Relaxed crystal structures

Be2GeO4 (I-42d), relaxed in PBEsol:
{"group": "I-42d", "cell": {"a": 6.284, "c": 6.159}, "sites": [["Be", "8d", 0.1159, 0.25, 0.125], ["Ge", "4b", 0, 0, 0.5], ["O", "16e", 0.2671, 0.464, 0.1569]]}
